Relaxed point defects in Ca11Al14O32 (C2)

Each is one defect in a periodic cell, named by the atoms that it adds and removes. Nearby atoms may have rearranged, and its site needn't be the most stable one. Unless it was free, the lattice is the bulk crystal's, which may come from another functional.

Cr in place of one Al atom (Al13Ca11CrO32, charge -1, atomic moments summing to 3.1 μB), loosely relaxed in r2SCAN:
57
Lattice="0.0774 -5.9932 8.4852 0.0774 5.9932 8.4852 -8.4858 -5.9932 -0.0007" pbc="T T T"
Ca -3.11 -1.672 1.198
O -7.153 -5.812 1.91
O -6.095 -3.496 2.91
O -4.63 -1.264 2.943
Al -7.34 -4.673 3.226
O -2.625 0.546 3.779
Al -4.137 -0.146 4.216
Ca -4.192 -3.268 4.252
O -7.158 -5.424 4.792
Ca -7.449 -7.742 5.199
Ca -1.152 1.335 5.33
O -2.238 -3.464 5.583
O -3.806 -1.248 5.571
Al -6.597 -4.89 6.377
O -5.203 -3.86 6.351
Al -2.362 -1.881 6.382
O -0.921 -0.933 6.412
O -6.418 -6.412 7.245
O -8.049 -4.257 7.161
O -3.63 -7.053 7.281
Ca -5.336 -1.648 7.307
Al -5.241 -7.689 7.423
Ca -3.227 -4.692 7.506
O -6.246 0.525 7.474
O -3.1 -2.324 7.941
O -1.265 3.899 8.197
Ca 0.052 -5.937 8.455
Ca 0.065 -0.366 8.499
Al 0.073 2.825 8.474
O -7.102 -2.058 8.773
O -5.297 -8.339 9.051
O -2.192 -5.624 9.311
Ca -5.127 1.313 9.442
Al -3.123 -1.653 9.571
O -4.765 -1.034 9.688
O -1.973 -0.338 9.675
O -0.265 1.743 9.8
Al -6.383 -1.459 10.291
Al -5.988 -7.889 10.623
O -7.396 -6.89 10.608
Al -1.733 1.141 10.583
O -3.14 2.143 10.632
Cr -1.836 -4.425 10.684
O -2.662 -2.731 10.814
Ca -7.19 -4.67 11.591
O -6.771 -2.447 11.62
O -0.297 -3.887 11.785
Ca -0.925 -1.716 11.855
O -1.105 0.658 12.166
O -5.496 -5.255 13.108
Al -0.95 1.307 13.778
O -7.815 -4.098 13.873
O -1.594 -2.473 13.867
Al -6.191 -4.485 14.514
O -5.608 -2.874 14.756
O -1.236 0.142 15.033
Al -1.939 -1.485 15.191

Cr in place of one Al atom (Al13Ca11CrO32, atomic moments summing to 2.6 μB), loosely relaxed in r2SCAN:
57
Lattice="0.0774 -5.9932 8.4852 0.0774 5.9932 8.4852 -8.4858 -5.9932 -0.0007" pbc="T T T"
Ca -3.105 -1.663 1.171
O -7.146 -5.798 1.909
O -6.116 -3.474 2.922
O -4.608 -1.236 2.936
Al -7.35 -4.668 3.232
O -2.665 0.579 3.887
Ca -4.188 -3.27 4.249
Al -4.195 -0.159 4.261
O -7.184 -5.392 4.81
Ca -7.434 -7.726 5.206
Ca -1.098 1.359 5.399
O -2.244 -3.455 5.584
O -3.81 -1.245 5.589
O -5.195 -3.846 6.35
Al -6.584 -4.877 6.387
Al -2.356 -1.871 6.379
O -0.915 -0.922 6.433
O -8.031 -4.238 7.18
O -3.615 -7.048 7.309
O -6.403 -6.399 7.251
Ca -5.339 -1.644 7.314
Al -5.232 -7.683 7.43
Ca -3.263 -4.682 7.479
O -6.271 0.538 7.498
O -3.073 -2.331 7.939
O -1.251 3.926 8.199
Ca -8.405 -6.3 8.506
Al 0.078 2.839 8.494
O -7.095 -2.047 8.788
O -5.294 -8.332 9.059
O -2.147 -5.501 9.339
Ca -5.113 1.322 9.452
Al -3.123 -1.648 9.554
O -4.754 -1.036 9.698
O -1.949 -0.371 9.732
O -0.274 1.749 9.806
Al -6.375 -1.45 10.306
Al -5.978 -7.872 10.629
O -7.407 -6.904 10.598
Al -1.734 1.142 10.6
O -3.137 2.154 10.621
O -2.608 -2.806 10.712
Cr -2.005 -4.518 10.876
Ca -7.209 -4.655 11.606
O -6.761 -2.44 11.633
O -0.34 -3.928 11.746
Ca -0.91 -1.708 11.84
O -1.1 0.663 12.181
O -5.539 -5.264 13.128
Al -0.953 1.317 13.79
O -7.829 -4.066 13.909
O -1.577 -2.456 13.855
Al -6.208 -4.473 14.537
O -5.599 -2.872 14.769
O -1.239 0.164 15.06
Al -1.93 -1.47 15.184
Ca -8.323 -5.996 16.933

Cr in place of one Al atom (Al13Ca11CrO32, charge +2, atomic moments summing to 0.9 μB), loosely relaxed in r2SCAN:
57
Lattice="0.0774 -5.9932 8.4852 0.0774 5.9932 8.4852 -8.4858 -5.9932 -0.0007" pbc="T T T"
Ca -3.091 -1.82 1.133
O -7.143 -5.808 1.861
O -6.197 -3.445 2.92
O -4.544 -1.259 2.899
Al -7.372 -4.695 3.165
Ca -4.185 -3.304 4.203
Al -4.253 -0.182 4.245
O -7.358 -5.315 4.781
Ca -7.412 -7.725 5.206
Ca -1.111 1.32 5.52
O -2.265 -3.46 5.582
O -3.755 -1.202 5.567
Al -6.612 -4.864 6.337
O -5.203 -3.856 6.269
Al -2.341 -1.882 6.388
O -0.927 -0.898 6.453
O -6.372 -6.399 7.162
O -8.03 -4.255 7.192
O -3.571 -7.056 7.335
Ca -5.338 -1.66 7.269
Al -5.205 -7.685 7.402
Ca -3.332 -4.695 7.375
O -6.24 0.508 7.451
O -3.052 -2.385 7.956
O -1.212 3.947 8.191
Ca -8.286 -0.031 8.36
Ca -8.346 -6.322 8.51
Al -8.396 -3.168 8.504
O -7.061 -2.077 8.776
O -5.291 -8.327 9.042
Ca -5.137 1.315 9.393
Al -3.141 -1.666 9.543
O -2.062 -5.412 9.596
O -4.737 -1.035 9.69
O -0.319 1.717 9.788
O -1.863 -0.545 9.878
Al -6.359 -1.462 10.293
Al -5.961 -7.856 10.613
O -7.378 -6.874 10.614
Al -1.738 1.073 10.614
O -3.167 2.052 10.568
O -2.808 -2.936 10.774
Cr -2.081 -4.443 10.935
O -0.465 -4.03 11.43
Ca -7.224 -4.609 11.594
O -6.752 -2.415 11.638
Ca -0.802 -1.624 11.846
O -1.085 0.665 12.207
O -2.698 -5.231 12.327
O -5.576 -5.28 13.087
O -1.483 -2.458 13.823
Al -0.94 1.338 13.81
O -7.823 -4.038 13.936
Al -6.191 -4.468 14.511
O -5.541 -2.886 14.744
O -1.249 0.19 15.09
Al -1.89 -1.473 15.163
